Relaxed structures: Pm-3m RbCaF3(100) on R-3m BaSiF6(10-10)

5 cells of RbCaF3(100) on 2 of BaSiF6(10-10), with [02-1] along [1-213]; the film is strained by +1.6% and −1.1% in the plane and +0.1% along its normal. The learned potential PET-MAD placed the film on the substrate, for up to three pairs of terminations. DFT then relaxed up to 6 Å on each side of the interface, with the rest of the substrate held and the rest of the film rigid, and the same atoms of each slab alone.

The interface (18 Ba, 25 Ca, 183 F, 25 Rb and 18 Si atoms), relaxed in r2SCAN+rVV10:
269
Lattice="6.9385 7.1311 0 -6.9385 7.1311 0 0 0 56" pbc="T T F"
F -2.319 7.128 7.591
F 4.619 7.128 7.591
F -0.245 1.175 8.249
F -0.245 8.306 8.249
F -0.235 5.965 8.25
F -0.235 13.097 8.25
Si -1.248 7.133 8.885
Si 5.69 7.133 8.885
Ba -4.761 7.133 9.066
Ba 2.178 7.133 9.066
F -2.25 5.926 9.614
F 4.688 5.926 9.614
F -2.258 8.334 9.612
F 4.68 8.334 9.612
F 0.153 3.567 9.714
F 0.153 10.698 9.714
F 2.198 4.743 10.249
F 2.198 11.874 10.249
F 2.195 2.389 10.251
F -0.284 7.136 10.329
F 6.655 7.136 10.329
F 2.195 9.521 10.251
Ba -2.217 3.567 11.03
Si 1.205 3.567 10.994
Ba -2.217 10.698 11.03
Si 1.205 10.698 10.994
F 0.265 2.373 11.753
F 0.264 4.763 11.751
F -4.483 7.131 11.752
F 2.455 7.131 11.752
F 0.265 9.504 11.753
F 0.264 11.894 11.751
F 2.275 3.567 12.313
F 2.275 10.698 12.313
F -2.479 5.947 12.43
F 4.459 5.947 12.43
F -2.481 8.313 12.429
F 4.457 8.313 12.429
Si -3.473 7.131 13.124
Ba -0.015 7.134 13.091
Si 3.466 7.131 13.124
Ba 6.924 7.134 13.091
F -2.156 3.565 13.808
F -4.469 5.944 13.806
F 2.47 5.944 13.806
F -4.469 8.319 13.806
F 2.47 8.319 13.806
F -2.156 10.697 13.808
F -0.157 2.378 14.494
F -0.157 4.753 14.494
F -2.47 7.131 14.492
F 4.469 7.131 14.492
F -0.157 9.509 14.494
F -0.157 11.884 14.494
Si -1.156 3.565 15.179
Ba 2.313 3.566 15.179
Si -1.156 10.697 15.179
Ba 2.313 10.697 15.179
F -2.156 2.378 15.865
F -2.156 4.753 15.865
F -6.782 7.131 15.867
F 0.157 7.131 15.867
F -2.156 9.509 15.865
F -2.156 11.884 15.865
F -0.157 3.565 16.55
F -4.782 5.944 16.552
F 2.156 5.944 16.552
F -4.782 8.319 16.552
F 2.156 8.319 16.552
F -0.157 10.697 16.55
Si -5.782 7.131 17.238
Ba -2.313 7.131 17.238
Si 1.156 7.131 17.238
Ba 4.626 7.131 17.238
F 0.157 1.188 17.923
F 2.47 3.566 17.925
F 0.157 5.944 17.923
F 0.157 8.319 17.923
F 2.47 10.697 17.925
F 0.157 13.075 17.923
F -2.47 4.753 18.611
F 4.469 4.753 18.611
F -4.782 7.131 18.609
F 2.156 7.131 18.609
F -2.47 9.509 18.611
F 4.469 9.509 18.611
Si -3.469 3.566 19.297
Ba 0 3.566 19.297
Si 3.469 3.566 19.297
Ba 0 10.697 19.297
F -4.469 4.753 19.982
F 2.47 4.753 19.982
F -2.156 7.131 19.984
F 4.783 7.131 19.984
F -4.469 9.509 19.982
F 2.47 9.509 19.982
F -0.157 1.188 20.669
F -2.47 3.565 20.668
F -0.157 5.944 20.669
F -0.157 8.319 20.669
F -2.47 10.697 20.668
F -0.157 13.075 20.669
Ba -4.633 7.131 21.377
Si -1.16 7.123 21.356
Ba 2.307 7.137 21.364
Si 5.779 7.119 21.358
F -2.162 5.93 22.013
F 4.77 5.916 21.989
F -2.15 8.307 22.057
F 4.784 8.303 22.058
F 0.082 3.637 22.176
F 0.071 10.805 22.18
F 2.076 2.41 22.655
F -0.166 7.104 22.723
F 6.772 7.108 22.722
F 2.08 9.579 22.658
F 2.097 11.956 22.831
F 2.089 4.796 22.862
Ba -2.376 3.541 23.391
Ba -2.355 10.711 23.402
Si 1.138 3.541 23.508
Si 1.14 10.714 23.511
F 0.134 2.32 24.143
F 2.563 7.359 24.061
F -4.344 7.294 24.171
F 0.158 9.494 24.164
F 0.155 4.656 24.346
F 0.178 11.85 24.331
F 4.58 6.063 24.515
F -2.351 5.984 24.641
F 2.185 3.392 24.79
F 2.215 10.596 24.776
F -2.301 8.381 24.896
F 4.54 8.415 24.965
Si 3.565 7.09 25.393
Si -3.29 7.121 25.486
Ba 0.12 7.097 25.53
Ba -6.71 7.195 25.617
F 2.604 5.822 25.859
F -4.261 5.872 26.087
F 2.584 8.109 26.362
F -4.187 8.251 26.362
F 4.624 6.843 26.693
F -2.227 6.935 26.767
F -0.434 8.603 27.793
F -0.417 1.427 27.901
F 0.653 12.981 27.904
F 0.664 5.87 27.975
Ca 0.138 3.632 28.363
Ca -4.105 5.092 28.394
Ca -2.683 9.179 28.395
F -1.992 4.286 28.497
Ca 1.626 7.972 28.554
F 2.214 2.945 28.705
Ca 5.541 6.37 28.656
F -1.977 11.36 28.7
F 2.166 10.098 28.772
F -3.495 7.173 29.008
F 3.571 7.18 29.295
F 0.061 3.629 30.575
F -4.162 4.994 30.632
F 1.084 7.877 30.648
F -2.486 9.274 30.617
Rb 2.886 4.846 30.702
Rb -1.366 6.421 30.679
F 6.092 6.449 30.701
Rb -5.399 7.936 30.745
Rb 4.241 9.533 30.685
Rb 0.104 10.701 30.718
F -0.592 1.46 32.851
F 2.183 2.887 32.851
Ca 0.102 3.6 32.851
F -1.98 4.313 32.851
Ca -4.061 5.026 32.851
F 0.796 5.739 32.851
Ca 5.652 6.452 32.851
F -3.368 7.165 32.851
F 3.571 7.165 32.851
Ca 1.489 7.878 32.851
F -0.592 8.592 32.851
Ca -2.674 9.305 32.851
F 2.183 10.018 32.851
F -1.98 11.444 32.851
F 0.796 12.87 32.851
F 0.102 3.6 35.073
F -4.061 5.026 35.073
Rb 2.877 5.026 35.073
Rb -1.286 6.452 35.073
F 5.652 6.452 35.073
Rb -5.449 7.878 35.073
F 1.489 7.878 35.073
F -2.674 9.305 35.073
Rb 4.265 9.305 35.073
Rb 0.102 10.731 35.073
F -0.592 1.46 37.295
F 2.183 2.887 37.295
Ca 0.102 3.6 37.295
F -1.98 4.313 37.295
Ca -4.061 5.026 37.295
F 0.796 5.739 37.295
Ca 5.652 6.452 37.295
F -3.368 7.165 37.295
F 3.571 7.165 37.295
Ca 1.489 7.878 37.295
F -0.592 8.592 37.295
Ca -2.674 9.305 37.295
F 2.183 10.018 37.295
F -1.98 11.444 37.295
F 0.796 12.87 37.295
F 0.102 3.6 39.517
F -4.061 5.026 39.517
Rb 2.877 5.026 39.517
Rb -1.286 6.452 39.517
F 5.652 6.452 39.517
Rb -5.449 7.878 39.517
F 1.489 7.878 39.517
F -2.674 9.305 39.517
Rb 4.265 9.305 39.517
Rb 0.102 10.731 39.517
F -0.592 1.46 41.739
F 2.183 2.887 41.739
Ca 0.102 3.6 41.739
F -1.98 4.313 41.739
Ca -4.061 5.026 41.739
F 0.796 5.739 41.739
Ca 5.652 6.452 41.739
F -3.368 7.165 41.739
F 3.571 7.165 41.739
Ca 1.489 7.878 41.739
F -0.592 8.592 41.739
Ca -2.674 9.305 41.739
F 2.183 10.018 41.739
F -1.98 11.444 41.739
F 0.796 12.87 41.739
Rb 2.87 5.024 43.92
Rb -1.293 6.45 43.92
Rb -5.456 7.876 43.92
Rb 4.258 9.303 43.92
Rb 0.095 10.729 43.92
F 0.101 3.605 43.952
F -4.062 5.031 43.952
F 5.652 6.458 43.952
F 1.489 7.884 43.952
F -2.674 9.31 43.952
F -0.597 1.463 46.145
F 2.177 2.881 46.146
F -1.986 4.307 46.146
F 0.79 5.742 46.145
F -3.373 7.168 46.145
F 3.564 7.16 46.146
F -0.599 8.586 46.146
F 2.178 10.02 46.145
F -1.985 11.446 46.145
F 0.789 12.865 46.146
Ca 0.096 3.6 46.182
Ca -4.067 5.026 46.182
Ca 5.647 6.453 46.182
Ca 1.484 7.879 46.182
Ca -2.679 9.305 46.182
Rb 2.873 5.029 48.16
Rb -1.29 6.456 48.16
Rb -5.453 7.882 48.16
Rb 4.261 9.308 48.16
Rb 0.098 10.734 48.16
F 0.1 3.608 48.383
F -4.063 5.034 48.383
F 5.651 6.46 48.383
F 1.488 7.886 48.383
F -2.675 9.312 48.383

The strained slab of Pm-3m RbCaF3(100) alone (25 Ca, 75 F and 25 Rb atoms), relaxed in r2SCAN+rVV10:
125
Lattice="6.9385 7.1311 0 -6.9385 7.1311 0 0 0 33.6" pbc="T T F"
F 2.196 2.872 6.85
F -1.968 4.296 6.839
F -0.581 8.572 6.832
F 0.808 12.853 6.835
F -0.581 1.444 6.95
Ca 0.113 3.584 6.891
Ca -4.05 5.01 6.889
Ca 5.666 6.436 6.889
F 3.583 7.146 6.855
Ca 1.501 7.863 6.89
Ca -2.661 9.288 6.889
F 2.195 10.002 6.949
F -1.969 11.428 6.947
F 0.809 5.723 6.954
F -3.358 7.15 6.956
F 0.109 3.58 9.048
F -4.049 5.007 9.047
Rb 2.893 5.007 9.016
Rb -1.274 6.443 9.022
F 5.675 6.429 9.047
Rb -5.442 7.86 9.023
F 1.493 7.87 9.048
F -2.65 9.29 9.047
Rb 4.276 9.296 9.024
Rb 0.111 10.713 9.023
F -0.578 1.443 11.264
F 2.197 2.869 11.264
Ca 0.116 3.582 11.264
F -1.966 4.296 11.264
Ca -4.047 5.009 11.264
F 0.81 5.722 11.264
Ca 5.667 6.435 11.264
F -3.354 7.148 11.264
F 3.585 7.148 11.264
Ca 1.503 7.861 11.264
F -0.578 8.574 11.264
Ca -2.66 9.287 11.264
F 2.197 10.001 11.264
F -1.966 11.427 11.264
F 0.81 12.853 11.264
F 0.116 3.582 13.486
F -4.047 5.009 13.486
Rb 2.891 5.009 13.486
Rb -1.272 6.435 13.486
F 5.667 6.435 13.486
Rb -5.435 7.861 13.486
F 1.503 7.861 13.486
F -2.66 9.287 13.486
Rb 4.279 9.287 13.486
Rb 0.116 10.714 13.486
F -0.578 1.443 15.708
F 2.197 2.869 15.708
Ca 0.116 3.582 15.708
F -1.966 4.296 15.708
Ca -4.047 5.009 15.708
F 0.81 5.722 15.708
Ca 5.667 6.435 15.708
F -3.354 7.148 15.708
F 3.585 7.148 15.708
Ca 1.503 7.861 15.708
F -0.578 8.574 15.708
Ca -2.66 9.287 15.708
F 2.197 10.001 15.708
F -1.966 11.427 15.708
F 0.81 12.853 15.708
F 0.116 3.582 17.93
F -4.047 5.009 17.93
Rb 2.891 5.009 17.93
Rb -1.272 6.435 17.93
F 5.667 6.435 17.93
Rb -5.435 7.861 17.93
F 1.503 7.861 17.93
F -2.66 9.287 17.93
Rb 4.279 9.287 17.93
Rb 0.116 10.714 17.93
F -0.578 1.443 20.152
F 2.197 2.869 20.152
Ca 0.116 3.582 20.152
F -1.966 4.296 20.152
Ca -4.047 5.009 20.152
F 0.81 5.722 20.152
Ca 5.667 6.435 20.152
F -3.354 7.148 20.152
F 3.585 7.148 20.152
Ca 1.503 7.861 20.152
F -0.578 8.574 20.152
Ca -2.66 9.287 20.152
F 2.197 10.001 20.152
F -1.966 11.427 20.152
F 0.81 12.853 20.152
Rb 2.884 5.006 22.334
Rb -1.279 6.433 22.334
Rb -5.442 7.859 22.334
Rb 4.272 9.285 22.334
Rb 0.109 10.711 22.334
F 0.115 3.588 22.365
F -4.048 5.014 22.365
F 5.666 6.44 22.365
F 1.503 7.867 22.365
F -2.66 9.293 22.365
F -0.583 1.446 24.559
F 2.191 2.864 24.559
Ca 0.11 3.583 24.596
F -1.972 4.29 24.559
Ca -4.053 5.009 24.596
F 0.804 5.724 24.559
Ca 5.661 6.435 24.596
F 3.578 7.143 24.559
F -3.359 7.15 24.559
Ca 1.498 7.862 24.596
F -0.585 8.569 24.559
Ca -2.665 9.288 24.596
F 2.192 10.003 24.559
F -1.971 11.429 24.559
F 0.803 12.847 24.559
Rb 2.887 5.012 26.573
Rb -1.276 6.438 26.573
Rb -5.439 7.865 26.573
Rb 4.275 9.291 26.573
Rb 0.112 10.717 26.573
F 0.114 3.59 26.796
F -4.049 5.016 26.796
F 5.665 6.443 26.796
F 1.502 7.869 26.796
F -2.661 9.295 26.796

The strained slab of Pm-3m RbCaF3(100) alone (25 Ca, 75 F and 25 Rb atoms), relaxed in r2SCAN+rVV10:
125
Lattice="6.9385 7.1311 0 -6.9385 7.1311 0 0 0 33.6" pbc="T T F"
F 3.523 4.248 6.849
F -0.449 5.49 6.826
F -5.048 7.237 6.831
F 5.016 8.658 6.84
F 0.592 10.132 6.819
Rb 0.699 2.807 7.019
Rb -3.383 4.177 7.037
Rb -2.063 8.724 7.041
Rb -0.608 12.827 7.037
Rb 2.1 6.98 7.051
F -2.73 6.432 8.822
F 2.794 9.201 8.931
Ca 3.507 4.276 9.045
Ca -0.66 5.695 9.002
F 4.213 6.408 9.012
Ca -4.816 7.128 9.007
F 0.016 7.844 8.964
Ca 4.901 8.546 9.028
Ca 0.734 9.978 9.005
F -1.386 3.568 9.144
F -4.118 9.268 9.082
F -1.345 10.701 9.142
F 1.482 12.101 9.076
F 0.035 0.691 9.228
F 1.435 5.011 9.179
F -0.727 5.771 11.238
F -4.711 7.089 11.243
F 0.78 9.932 11.239
Rb 0.737 2.857 11.262
Rb -3.435 4.283 11.296
F 3.525 4.287 11.261
Rb 2.12 7.138 11.287
F 4.807 8.543 11.252
Rb -2.039 8.554 11.29
Rb -0.657 12.832 11.274
F 0.041 0.709 13.457
F -1.346 3.561 13.457
Ca 3.511 4.274 13.457
F 1.429 4.987 13.457
Ca -0.652 5.7 13.457
F -2.734 6.413 13.457
F 4.205 6.413 13.457
Ca -4.816 7.126 13.457
F 0.041 7.84 13.457
Ca 4.898 8.553 13.457
F -4.122 9.266 13.457
F 2.817 9.266 13.457
Ca 0.735 9.979 13.457
F -1.346 10.692 13.457
F 1.429 12.118 13.457
Rb 0.735 2.848 15.679
Rb -3.428 4.274 15.679
F 3.511 4.274 15.679
F -0.652 5.7 15.679
F -4.816 7.126 15.679
Rb 2.123 7.126 15.679
Rb -2.04 8.553 15.679
F 4.898 8.553 15.679
F 0.735 9.979 15.679
Rb -0.652 12.831 15.679
F 0.041 0.709 17.901
F -1.346 3.561 17.901
Ca 3.511 4.274 17.901
F 1.429 4.987 17.901
Ca -0.652 5.7 17.901
F -2.734 6.413 17.901
F 4.205 6.413 17.901
Ca -4.816 7.126 17.901
F 0.041 7.84 17.901
Ca 4.898 8.553 17.901
F -4.122 9.266 17.901
F 2.817 9.266 17.901
Ca 0.735 9.979 17.901
F -1.346 10.692 17.901
F 1.429 12.118 17.901
Rb 0.735 2.848 20.123
Rb -3.428 4.274 20.123
F 3.511 4.274 20.123
F -0.652 5.7 20.123
F -4.816 7.126 20.123
Rb 2.123 7.126 20.123
Rb -2.04 8.553 20.123
F 4.898 8.553 20.123
F 0.735 9.979 20.123
Rb -0.652 12.831 20.123
F 0.041 0.709 22.345
F -1.346 3.561 22.345
Ca 3.511 4.274 22.345
F 1.429 4.987 22.345
Ca -0.652 5.7 22.345
F -2.734 6.413 22.345
F 4.205 6.413 22.345
Ca -4.816 7.126 22.345
F 0.041 7.84 22.345
Ca 4.898 8.553 22.345
F -4.122 9.266 22.345
F 2.817 9.266 22.345
Ca 0.735 9.979 22.345
F -1.346 10.692 22.345
F 1.429 12.118 22.345
Rb 0.731 2.85 24.586
Rb -3.432 4.276 24.586
F 3.51 4.276 24.567
F -0.653 5.702 24.567
F -4.816 7.129 24.567
Rb 2.118 7.129 24.586
Rb -2.045 8.555 24.586
F 4.897 8.555 24.567
F 0.734 9.981 24.567
Rb -0.657 12.834 24.586
F -1.356 3.564 26.672
Ca 3.506 4.275 26.724
Ca -0.657 5.701 26.724
F 4.195 6.417 26.672
Ca -4.82 7.127 26.724
F 0.032 7.843 26.672
Ca 4.894 8.554 26.724
F -4.132 9.269 26.672
Ca 0.73 9.98 26.724
F 1.419 12.122 26.672
F 0.036 0.707 26.794
F 1.424 4.986 26.794
F -2.739 6.412 26.794
F 2.811 9.265 26.794
F -1.352 10.691 26.794
